Relaxed structures: R-3 La4Ti3O12(01-12) on P42/mnm TiO2(101)

1 cell of La4Ti3O12(01-12) on 2 of TiO2(101), with [2-1-10] along [10-1]; the film is strained by −1.0% and −1.7% in the plane and +1.4% along its normal. The learned potential PET-MAD placed the film on the substrate, for up to three pairs of terminations. DFT then relaxed up to 6 Å on each side of the interface, with the rest of the substrate held and the rest of the film rigid, and the same atoms of each slab alone.

The strained slab of R-3 La4Ti3O12(01-12) alone (16 La, 48 O and 12 Ti atoms), relaxed in r2SCAN+rVV10:
76
Lattice="0 5.4581 0 -9.175 0 0 0 0 30.24" pbc="T T F"
O -7.46 2.679 6.525
La -7.065 5.117 6.678
O -2.593 1.07 6.836
La -0.743 2.53 7.135
O -0.122 5.058 7.108
O -2.736 3.753 7.423
O -5.274 1.143 7.452
Ti -3.627 5.34 7.597
O -5.366 4.014 7.965
Ti -6.453 2.429 8.15
O -7.592 0.901 8.634
O -7.848 3.744 8.949
Ti -0.059 5.25 8.99
O -0.991 1.406 9.165
O -3.547 0.167 9.408
La -3.286 2.587 9.482
O -1.229 4.033 9.728
O -5.89 2.251 10.089
La -5.907 5.238 10.211
La -8.659 2.539 10.888
O -8.653 0.087 10.99
O -4.178 3.761 11.387
La -2.165 5.264 11.633
O -1.892 2.203 11.697
O -4.403 0.939 11.945
Ti -5.343 2.534 12.146
O -6.726 4.055 12.179
O -6.93 1.332 12.693
Ti -8.105 5.26 12.83
O -0.105 3.727 12.973
O -0.311 1.008 13.482
Ti -1.693 2.531 13.518
O -2.633 4.125 13.718
O -5.153 2.864 13.974
La -4.86 5.271 14.051
O -2.845 1.32 14.32
O -7.632 4.959 14.717
La -7.536 2.529 14.769
O -1.049 2.835 15.515
La -1.148 5.267 15.46
O -5.836 1.014 15.916
La -3.825 2.523 16.182
O -3.529 4.931 16.259
O -6.049 3.668 16.515
O -8.372 1.326 16.75
Ti -6.989 5.263 16.716
O -8.575 4.061 17.263
Ti -0.576 2.531 17.401
O -1.751 0.998 17.544
O -1.957 3.737 18.053
Ti -3.338 5.26 18.088
O -4.279 1.396 18.289
O -6.799 0.135 18.544
La -6.506 2.542 18.621
O -4.511 4.031 18.84
O -0.011 2.249 19.238
La -0.004 5.253 19.344
La -2.792 2.564 20.021
O -2.823 0.091 20.147
O -7.447 3.764 20.52
O -5.124 2.171 20.82
La -5.401 5.213 20.755
O -7.705 0.925 21.077
Ti -8.632 2.539 21.241
O -0.841 4.061 21.251
O -1.114 1.453 21.59
Ti -2.227 5.376 22.07
O -3.302 3.769 22.266
Ti -5.05 2.449 22.636
O -3.42 1.183 22.793
O -5.932 4.033 22.819
O -8.573 2.752 23.119
La -7.906 5.246 23.119
O -6.099 1.253 23.362
La -1.628 2.701 23.552
O -1.227 5.105 23.703
